Relaxed structures from a DFT study of O on N's site at the threading screw (c-type) dislocation in GaN (P63mc)

They can include metastable forms and reference structures, such as a clean host or a free molecule. Learned potentials proposed many of the starting structures, and made any amorphous part.

The defect in the dipole's cell (Ga336N335O, charge -1), relaxed in r2SCAN:
672
Lattice="17.5781 -19.2567 2.5678 20.6375 19.2567 -2.5087 0 0 10.3674" pbc="T T T"
N 15.396 13.297 -1.389
N 16.968 10.537 -1.336
N 23.314 10.562 -1.303
N 24.903 13.323 -1.29
N 20.141 10.553 -1.241
N 18.559 13.31 -1.187
N 21.732 13.321 -1.159
N 23.31 16.089 -0.989
Ga 13.746 8.711 -0.913
Ga 26.521 8.717 -0.888
N 20.144 16.078 -0.947
Ga 15.349 11.456 -0.796
Ga 15.337 5.958 -0.655
Ga 24.915 5.98 -0.678
Ga 16.938 8.708 -0.68
Ga 23.327 8.725 -0.666
Ga 24.929 11.469 -0.731
Ga 20.133 8.718 -0.596
Ga 18.539 11.46 -0.616
Ga 21.734 11.468 -0.595
Ga 16.948 14.207 -0.57
Ga 18.534 5.968 -0.507
Ga 21.726 5.976 -0.511
Ga 20.138 14.21 -0.458
Ga 23.33 14.217 -0.508
N 4.259 3.246 -0.251
Ga 16.941 3.219 -0.324
Ga 20.129 3.227 -0.277
Ga 23.312 3.236 -0.346
Ga 18.55 16.955 -0.241
Ga 21.725 16.963 -0.224
Ga 12.192 0.465 0.023
Ga 15.371 0.47 -0.006
Ga 18.546 0.472 0.004
Ga 21.707 0.481 0.01
Ga 24.845 0.491 -0.01
N 32.802 3.188 0.007
N 7.5 3.237 0.059
N 9.266 0.392 0.235
Ga 2.643 2.291 0.231
Ga 23.369 -2.263 0.377
Ga 5.835 2.29 0.353
Ga 34.462 2.259 0.382
N 28.286 -3.128 0.509
Ga 13.818 -2.285 0.482
N 31.22 5.946 0.474
N 9.052 5.961 0.504
Ga 26.554 -2.233 0.619
Ga 31.217 2.193 0.655
N 29.55 3.174 0.658
N 10.617 8.717 0.699
N 29.655 8.723 0.735
Ga 24.971 -5.012 0.786
N 8.95 -3.152 0.777
N 10.737 3.224 0.81
Ga 32.861 4.994 0.842
N 7.433 -5.933 0.92
Ga 12.239 -5.03 0.908
Ga 10.633 -2.246 0.939
Ga 9.052 2.391 0.874
Ga 7.396 5.04 0.874
N 28.058 5.962 0.929
N 12.217 5.957 0.975
N 13.787 8.711 1.043
Ga 10.648 -7.781 1.141
Ga 26.569 -7.763 1.084
N 26.484 8.729 1.069
Ga 28.158 -4.97 1.195
N 31.452 -3.186 1.151
Ga 8.985 7.791 1.152
N 15.388 11.451 1.158
N 24.901 11.495 1.225
N 5.823 -3.169 1.317
N 26.422 3.241 1.337
Ga 29.694 4.983 1.308
N 15.362 5.931 1.302
N 24.875 5.981 1.276
N 16.958 8.696 1.274
N 23.303 8.731 1.287
N 18.552 11.469 1.338
Ga 9.064 -4.992 1.363
N 13.79 3.146 1.442
Ga 10.58 5.034 1.394
N 18.538 5.942 1.448
N 21.712 5.957 1.443
N 20.131 8.713 1.358
N 21.724 11.484 1.358
N 16.978 14.228 1.384
N 23.315 14.252 1.447
Ga 7.479 -7.781 1.498
Ga 29.738 -7.771 1.451
N 34.563 -3.18 1.521
Ga 12.159 7.8 1.54
Ga 28.113 7.79 1.544
N 20.142 14.238 1.495
Ga 29.845 -2.224 1.574
N 16.954 3.174 1.632
N 23.289 3.198 1.608
Ga 13.749 10.553 1.65
Ga 31.347 -5.037 1.689
N 7.17 -0.375 1.663
N 27.764 0.452 1.678
N 20.125 3.188 1.678
Ga 26.524 10.559 1.716
N 18.556 16.994 1.714
N 21.724 17.002 1.731
Ga 5.882 -5.037 1.786
N 4.185 -0.392 1.806
N 33.093 -0.379 1.847
Ga 26.501 5.078 1.815
Ga 15.34 7.794 1.843
Ga 24.919 7.819 1.848
Ga 15.363 13.271 1.843
Ga 7.404 -2.256 1.89
N 1.066 -0.412 1.852
N 36.161 -0.418 1.914
N 15.393 0.4 1.949
N 24.809 0.416 1.94
Ga 27.997 2.25 1.867
Ga 13.744 5.036 1.872
Ga 16.946 10.536 1.895
Ga 23.331 10.563 1.928
Ga 24.933 13.314 1.938
N 12.242 0.295 1.978
N 18.55 0.423 1.96
N 21.697 0.43 1.965
Ga 18.537 7.798 1.999
Ga 21.731 7.809 2.001
Ga 20.137 10.551 1.99
Ga 18.543 13.292 2.043
Ga 32.961 -2.28 2.15
O 30.263 -0.432 2.059
Ga 12.223 2.225 2.057
Ga 16.939 5.049 2.1
Ga 23.322 5.065 2.08
Ga 21.736 13.303 2.071
N 18.624 -16.019 2.25
Ga 4.262 -2.282 2.189
N 2.637 2.354 2.188
Ga 20.133 5.057 2.162
Ga 23.331 16.055 2.239
N 15.409 -16.029 2.304
N 16.998 -2.337 2.278
N 20.179 -2.329 2.26
N 23.366 -2.33 2.336
Ga 8.809 0.347 2.308
Ga 15.368 2.293 2.32
Ga 24.902 2.312 2.258
N 5.815 2.383 2.303
N 34.486 2.35 2.343
Ga 20.135 16.042 2.282
N 13.826 -2.361 2.434
Ga 18.545 2.304 2.397
Ga 21.725 2.311 2.39
N 17.005 -13.29 2.502
N 20.217 -13.282 2.51
N 18.599 -5.075 2.485
N 21.793 -5.07 2.533
N 18.606 -10.55 2.607
N 17.003 -7.818 2.63
N 20.204 -7.81 2.617
N 15.408 -5.084 2.584
N 26.578 -2.343 2.588
Ga 2.629 0.465 2.59
Ga 5.731 0.476 2.585
N 31.287 2.394 2.624
N 13.787 -13.303 2.652
N 23.428 -13.283 2.692
N 15.399 -10.56 2.684
N 21.814 -10.544 2.685
N 24.987 -5.058 2.741
Ga 16.982 -0.453 2.701
Ga 20.138 -0.446 2.702
Ga 23.283 -0.436 2.725
Ga 26.447 -0.399 2.71
Ga 34.613 0.451 2.691
Ga 37.713 0.457 2.668
Ga 17.027 -16.972 2.8
N 13.806 -7.823 2.795
N 23.405 -7.802 2.757
Ga 13.834 -0.459 2.754
Ga 31.679 0.548 2.755
N 8.967 2.273 2.829
N 7.426 5.067 2.828
N 32.858 5.086 2.798
N 12.194 -10.55 2.909
N 25.014 -10.544 2.919
N 12.227 -5.095 2.86
N 10.676 -2.422 2.899
N 26.595 -7.793 3.04
Ga 18.597 -3.205 2.977
Ga 21.775 -3.195 3.013
Ga 4.214 3.218 2.976
Ga 15.418 -14.231 3.123
Ga 18.612 -14.219 3.059
Ga 21.798 -14.215 3.147
N 10.607 -7.779 3.098
N 28.179 -5.057 3.148
Ga 15.432 -3.214 3.067
Ga 10.714 -0.536 3.11
N 9.031 7.777 3.111
Ga 17.014 -11.474 3.237
Ga 20.201 -11.463 3.241
Ga 17.017 -5.966 3.204
Ga 20.196 -5.954 3.183
Ga 24.96 -3.168 3.182
Ga 32.9 3.211 3.217
Ga 15.424 -8.728 3.342
Ga 18.608 -8.715 3.257
Ga 21.791 -8.705 3.325
Ga 23.376 -5.942 3.313
N 9.01 -4.996 3.324
Ga 7.383 3.187 3.272
N 29.64 5.019 3.268
Ga 13.822 -11.484 3.386
Ga 23.385 -11.46 3.404
N 29.78 -7.782 3.408
Ga 13.846 -5.982 3.384
Ga 12.297 -3.245 3.365
N 10.626 4.979 3.356
Ga 24.97 -8.703 3.541
N 7.434 -7.76 3.456
N 29.85 -2.512 3.488
N 12.201 7.764 3.499
N 28.069 7.787 3.502
Ga 12.234 -8.719 3.569
Ga 26.542 -5.942 3.608
N 31.411 -5.075 3.638
N 13.786 10.542 3.606
Ga 10.644 -11.49 3.679
Ga 10.653 -5.943 3.727
N 5.849 -4.983 3.744
Ga 28.123 -3.215 3.698
Ga 8.98 5.937 3.729
Ga 31.287 5.931 3.697
N 26.489 10.559 3.672
N 7.433 -2.172 3.85
N 27.952 2.29 3.819
N 13.79 4.994 3.829
N 26.45 5.059 3.772
N 15.371 7.773 3.798
N 24.889 7.81 3.803
N 16.963 10.543 3.848
N 15.378 13.311 3.796
Ga 9.062 -8.708 3.901
Ga 28.146 -8.697 3.873
Ga 29.638 3.185 3.862
Ga 10.571 8.715 3.926
N 20.138 10.556 3.943
N 23.312 10.565 3.882
N 24.9 13.325 3.894
Ga 29.733 -5.943 4.036
Ga 9.08 -3.171 3.982
Ga 29.773 -0.641 3.952
N 12.238 2.181 4.003
Ga 10.565 3.147 4.004
N 23.295 5.044 4.035
N 18.547 7.786 3.952
N 21.719 7.799 3.955
Ga 29.701 8.707 3.962
N 18.55 13.317 3.997
N 21.726 13.325 4.025
Ga 7.48 -5.938 4.147
N 32.979 -2.263 4.099
N 4.264 -2.233 4.146
N 16.957 5.018 4.054
N 20.129 5.032 4.116
N 24.858 2.286 4.216
Ga 12.151 5.944 4.203
Ga 28.109 5.954 4.157
N 20.126 16.084 4.237
N 23.302 16.091 4.195
N 15.373 2.251 4.274
N 21.71 2.277 4.346
Ga 13.746 8.713 4.271
Ga 26.523 8.718 4.296
Ga 31.36 -3.28 4.387
N 18.544 2.268 4.351
Ga 15.343 11.465 4.387
Ga 5.902 -3.18 4.542
N 2.663 0.505 4.543
N 5.859 0.539 4.518
Ga 15.338 5.959 4.529
Ga 24.914 5.989 4.508
Ga 16.937 8.711 4.503
Ga 23.326 8.728 4.518
Ga 24.928 11.471 4.453
N 34.534 0.483 4.646
N 37.702 0.495 4.621
Ga 26.487 3.261 4.562
Ga 20.132 8.72 4.588
Ga 18.535 11.464 4.568
Ga 21.731 11.471 4.589
Ga 16.936 14.214 4.612
Ga 34.521 -3.224 4.742
N 13.767 -0.509 4.71
N 16.96 -0.491 4.655
N 20.135 -0.483 4.656
N 23.288 -0.481 4.679
N 26.395 -0.471 4.687
N 31.36 0.421 4.675
Ga 13.737 3.207 4.664
Ga 18.534 5.969 4.677
Ga 21.726 5.979 4.672
Ga 20.131 14.214 4.726
Ga 23.327 14.219 4.676
N 17.033 -16.912 4.758
Ga 28.029 0.505 4.828
Ga 23.315 3.24 4.833
N 18.585 -3.229 4.932
Ga 7.512 -0.404 4.903
N 4.26 3.247 4.933
Ga 16.943 3.219 4.86
Ga 20.132 3.227 4.906
Ga 18.525 16.957 4.945
N 18.614 -14.169 5.014
N 15.382 -3.236 5.023
N 21.787 -3.224 4.97
Ga 4.271 -0.449 5.042
Ga 21.714 16.964 4.96
N 15.417 -14.172 5.078
N 21.809 -14.161 5.101
N 20.202 -5.964 5.137
N 25 -3.214 5.145
Ga 1.078 -0.461 5.085
Ga 32.931 -0.507 5.111
N 10.464 -0.406 5.089
N 17.009 -11.439 5.19
N 20.211 -11.434 5.194
N 18.607 -8.703 5.21
N 16.997 -5.97 5.158
Ga 36.117 -0.476 5.153
Ga 12.193 0.465 5.207
Ga 15.373 0.47 5.178
Ga 18.551 0.473 5.19
Ga 21.719 0.484 5.198
Ga 24.869 0.515 5.157
N 7.5 3.238 5.243
N 32.831 3.213 5.178
N 13.806 -11.444 5.341
N 15.402 -8.708 5.295
N 21.812 -8.7 5.279
N 13.791 -5.969 5.34
N 23.411 -5.959 5.27
N 12.162 -3.211 5.328
N 23.413 -11.441 5.358
N 9.265 0.392 5.42
Ga 2.645 2.292 5.416
Ga 15.443 -16.049 5.531
Ga 18.62 -16.044 5.479
N 12.196 -8.709 5.526
N 25.015 -8.707 5.498
Ga 16.996 -2.284 5.507
Ga 20.181 -2.278 5.488
Ga 5.836 2.291 5.537
N 10.607 -11.472 5.637
N 26.615 -5.944 5.57
Ga 23.368 -2.26 5.564
Ga 34.475 2.265 5.563
Ga 17.019 -13.298 5.732
Ga 20.201 -13.29 5.74
N 10.589 -5.942 5.686
Ga 18.602 -5.035 5.715
N 28.241 -3.155 5.667
Ga 13.818 -2.285 5.666
N 9.053 5.962 5.689
N 31.232 5.953 5.657
Ga 18.608 -10.542 5.837
N 28.195 -8.714 5.831
Ga 20.2 -7.785 5.848
Ga 15.419 -5.042 5.814
Ga 21.789 -5.025 5.764
Ga 26.551 -2.22 5.783
Ga 31.272 2.22 5.819
N 29.601 3.19 5.817
Ga 13.837 -13.302 5.879
Ga 23.381 -13.293 5.919
Ga 15.422 -10.55 5.913
Ga 21.794 -10.536 5.915
N 9.02 -8.708 5.858
Ga 17.014 -7.793 5.861
N 10.618 8.718 5.883
N 29.656 8.721 5.919
Ga 13.828 -7.798 6.025
Ga 23.387 -7.777 5.987
N 29.784 -5.937 5.995
Ga 24.972 -5.003 5.97
N 8.949 -3.151 5.961
N 10.738 3.224 5.994
Ga 32.873 5.004 6.032
Ga 12.235 -10.556 6.136
Ga 24.979 -10.541 6.147
N 7.432 -5.932 6.104
Ga 12.239 -5.029 6.092
Ga 10.633 -2.246 6.123
Ga 9.052 2.391 6.058
Ga 7.397 5.041 6.058
N 28.069 5.95 6.113
N 12.218 5.956 6.159
N 13.789 8.71 6.227
Ga 10.648 -7.78 6.325
Ga 26.565 -7.764 6.268
N 31.376 -3.153 6.326
Ga 8.986 7.792 6.336
N 26.487 8.723 6.252
N 15.391 11.45 6.34
Ga 28.142 -4.97 6.376
N 24.903 11.492 6.408
Ga 9.063 -4.991 6.547
N 5.82 -3.168 6.501
N 26.478 3.173 6.514
Ga 29.714 4.989 6.494
N 15.364 5.93 6.486
N 24.896 5.955 6.462
N 16.96 8.694 6.457
N 20.134 8.709 6.542
N 23.311 8.721 6.472
N 18.555 11.467 6.521
N 21.727 11.48 6.542
Ga 29.735 -7.769 6.633
N 13.793 3.145 6.625
Ga 10.581 5.034 6.577
N 18.543 5.939 6.632
N 21.721 5.95 6.627
N 16.985 14.229 6.566
N 23.317 14.25 6.631
Ga 7.479 -7.78 6.682
N 34.527 -3.167 6.7
Ga 29.728 -2.189 6.719
Ga 12.16 7.8 6.724
Ga 28.115 7.783 6.727
N 20.146 14.237 6.679
N 7.167 -0.374 6.848
N 28.242 0.347 6.832
N 16.96 3.172 6.817
N 23.318 3.183 6.792
Ga 13.753 10.551 6.834
Ga 31.323 -5.018 6.866
N 20.138 3.183 6.862
Ga 26.525 10.554 6.9
N 18.567 16.995 6.897
N 21.729 17.002 6.914
Ga 5.88 -5.036 6.97
N 1.042 -0.41 7.038
N 4.176 -0.392 6.991
Ga 28.114 2.276 7.006
Ga 26.524 5.043 6.999
Ga 15.342 7.792 7.026
Ga 24.928 7.804 7.032
Ga 15.371 13.268 7.025
Ga 7.401 -2.255 7.074
N 32.907 -0.38 7.069
N 36.093 -0.412 7.106
N 15.401 0.399 7.133
N 18.57 0.421 7.145
N 24.953 0.412 7.117
Ga 13.746 5.036 7.056
Ga 16.949 10.534 7.078
Ga 23.335 10.556 7.111
Ga 24.934 13.312 7.121
N 29.531 -0.281 7.218
N 12.245 0.295 7.162
N 21.752 0.426 7.152
Ga 12.225 2.225 7.241
Ga 18.54 7.795 7.183
Ga 21.735 7.804 7.185
Ga 20.14 10.548 7.173
Ga 18.548 13.29 7.226
Ga 32.908 -2.294 7.34
Ga 16.942 5.048 7.283
Ga 20.138 5.053 7.346
Ga 23.332 5.055 7.265
Ga 21.739 13.3 7.254
N 18.627 -16.018 7.434
Ga 4.257 -2.281 7.373
N 20.194 -2.327 7.444
N 2.631 2.354 7.372
Ga 23.334 16.054 7.422
N 15.419 -16.025 7.487
N 17.005 -2.337 7.462
N 23.401 -2.326 7.522
Ga 8.807 0.346 7.493
Ga 15.372 2.292 7.504
Ga 24.932 2.308 7.461
N 34.459 2.346 7.521
N 5.812 2.382 7.486
Ga 20.142 16.042 7.465
N 13.829 -2.361 7.617
Ga 18.553 2.303 7.581
Ga 21.741 2.309 7.577
N 17.009 -13.288 7.686
N 20.219 -13.28 7.695
N 18.604 -5.072 7.668
N 21.803 -5.063 7.718
N 13.795 -13.296 7.837
N 18.609 -10.548 7.791
N 17.005 -7.815 7.814
N 20.208 -7.806 7.802
N 15.411 -5.083 7.768
N 26.646 -2.357 7.755
Ga 2.615 0.464 7.773
Ga 5.725 0.476 7.769
N 31.247 2.405 7.808
N 23.43 -13.281 7.876
N 15.402 -10.556 7.868
N 21.816 -10.541 7.869
N 23.41 -7.796 7.941
N 25.003 -5.046 7.925
Ga 13.838 -0.459 7.937
Ga 16.993 -0.452 7.884
Ga 20.168 -0.445 7.884
Ga 23.358 -0.432 7.906
Ga 26.567 -0.431 7.902
Ga 34.506 0.447 7.869
Ga 31.375 0.532 7.872
Ga 37.674 0.455 7.85
Ga 17.031 -16.971 7.985
N 13.808 -7.822 7.979
N 12.228 -5.095 8.044
N 8.966 2.273 8.013
N 7.425 5.067 8.011
N 32.849 5.067 7.989
N 12.198 -10.547 8.093
N 25.017 -10.54 8.103
N 10.678 -2.422 8.083
Ga 18.614 -14.218 8.243
N 26.602 -7.783 8.225
Ga 18.607 -3.201 8.161
Ga 21.796 -3.186 8.197
Ga 4.21 3.217 8.159
Ga 15.423 -14.228 8.308
Ga 21.799 -14.214 8.331
N 10.608 -7.779 8.282
N 28.204 -5.041 8.342
Ga 15.436 -3.213 8.25
Ga 10.716 -0.536 8.292
N 9.032 7.778 8.294
Ga 17.016 -11.472 8.421
Ga 20.203 -11.461 8.425
Ga 18.611 -8.712 8.441
Ga 17.021 -5.963 8.387
Ga 20.202 -5.949 8.367
Ga 25.004 -3.154 8.374
Ga 32.87 3.183 8.413
Ga 15.426 -8.726 8.525
Ga 21.796 -8.701 8.508
Ga 23.388 -5.934 8.496
N 9.011 -4.996 8.508
Ga 12.299 -3.245 8.548
Ga 7.381 3.186 8.455
N 10.625 4.979 8.539
N 29.628 5.013 8.458
Ga 13.826 -11.479 8.57
Ga 23.387 -11.458 8.588
N 7.435 -7.761 8.64
N 29.785 -7.783 8.591
Ga 13.848 -5.981 8.567
Ga 24.975 -8.697 8.725
N 29.942 -2.453 8.673
N 12.201 7.763 8.682
N 28.066 7.786 8.684
Ga 12.235 -8.717 8.753
Ga 26.558 -5.93 8.794
N 31.421 -5.072 8.817
N 13.789 10.54 8.791
Ga 10.648 -11.486 8.863
Ga 10.654 -5.943 8.91
N 5.85 -4.984 8.928
Ga 28.203 -3.204 8.902
Ga 8.979 5.937 8.912
Ga 31.28 5.923 8.883
N 26.489 10.558 8.856
N 7.434 -2.173 9.033
N 27.932 2.227 8.953
N 13.789 4.993 9.013
N 26.451 5.037 8.952
N 15.371 7.772 8.982
N 24.891 7.802 8.985
Ga 9.063 -8.709 9.085
Ga 28.149 -8.696 9.057
Ga 29.587 3.184 9.08
N 18.548 7.784 9.136
N 21.721 7.796 9.138
Ga 10.571 8.715 9.11
Ga 29.7 8.704 9.145
Ga 29.75 -5.948 9.222
Ga 9.082 -3.171 9.165
N 12.236 2.181 9.186
Ga 10.563 3.146 9.186
N 16.956 5.018 9.238
N 23.294 5.038 9.218
Ga 7.48 -5.939 9.331
N 33.009 -2.264 9.286
N 4.266 -2.233 9.329
Ga 29.685 -0.654 9.298
N 20.128 5.031 9.299
Ga 28.099 5.955 9.341
N 24.851 2.269 9.411
Ga 12.15 5.944 9.386
N 15.371 2.251 9.457
N 18.541 2.268 9.535
N 21.705 2.275 9.529
Ga 31.401 -3.284 9.582
Ga 5.904 -3.181 9.726
N 2.663 0.505 9.725
N 5.86 0.539 9.701
N 26.302 -0.559 9.818
N 16.956 -0.492 9.837
N 20.125 -0.486 9.835
N 31.312 0.393 9.83
N 34.53 0.491 9.811
N 37.7 0.496 9.801
Ga 13.735 3.207 9.848
Ga 26.496 3.232 9.754
N 17.02 -16.915 9.941
Ga 34.539 -3.226 9.932
N 13.765 -0.51 9.893
N 23.264 -0.489 9.85
N 18.583 -3.23 10.116
Ga 7.512 -0.404 10.086
N 18.611 -14.172 10.198
N 15.382 -3.237 10.206
N 21.786 -3.227 10.152
Ga 4.271 -0.449 10.224
Ga 27.904 0.415 10.204
N 15.411 -14.181 10.263
N 21.807 -14.162 10.285
N 16.997 -5.972 10.341
N 20.202 -5.966 10.32
N 25.003 -3.228 10.335
Ga 1.077 -0.46 10.265
Ga 32.922 -0.492 10.259
Ga 36.112 -0.47 10.326
N 10.464 -0.406 10.272
N 17.007 -11.443 10.374
N 20.21 -11.435 10.378
N 18.606 -8.705 10.394
N 13.803 -11.45 10.525
N 23.413 -11.441 10.542
N 15.4 -8.711 10.48
N 21.811 -8.702 10.462
N 13.79 -5.97 10.524
N 23.41 -5.964 10.453
N 12.162 -3.211 10.512
Ga 15.423 -16.061 10.714
Ga 18.611 -16.048 10.662
N 12.196 -8.712 10.71
N 25.017 -8.705 10.682
Ga 16.995 -2.285 10.69
Ga 20.18 -2.279 10.671
N 10.605 -11.478 10.821
N 26.625 -5.937 10.754
Ga 17.014 -13.304 10.915
Ga 20.198 -13.292 10.923
N 10.589 -5.943 10.87
Ga 18.601 -5.036 10.898
Ga 21.789 -5.028 10.946
Ga 18.606 -10.545 11.02
N 9.02 -8.71 11.041
N 28.198 -8.713 11.015
Ga 17.013 -7.795 11.044
Ga 20.199 -7.786 11.031
Ga 15.418 -5.043 10.998
Ga 13.828 -13.312 11.063
Ga 23.38 -13.293 11.102
Ga 15.42 -10.554 11.097
Ga 21.793 -10.538 11.098
Ga 13.827 -7.8 11.209
Ga 23.386 -7.78 11.17
N 29.798 -5.937 11.181
Ga 12.232 -10.56 11.32
Ga 24.98 -10.54 11.33
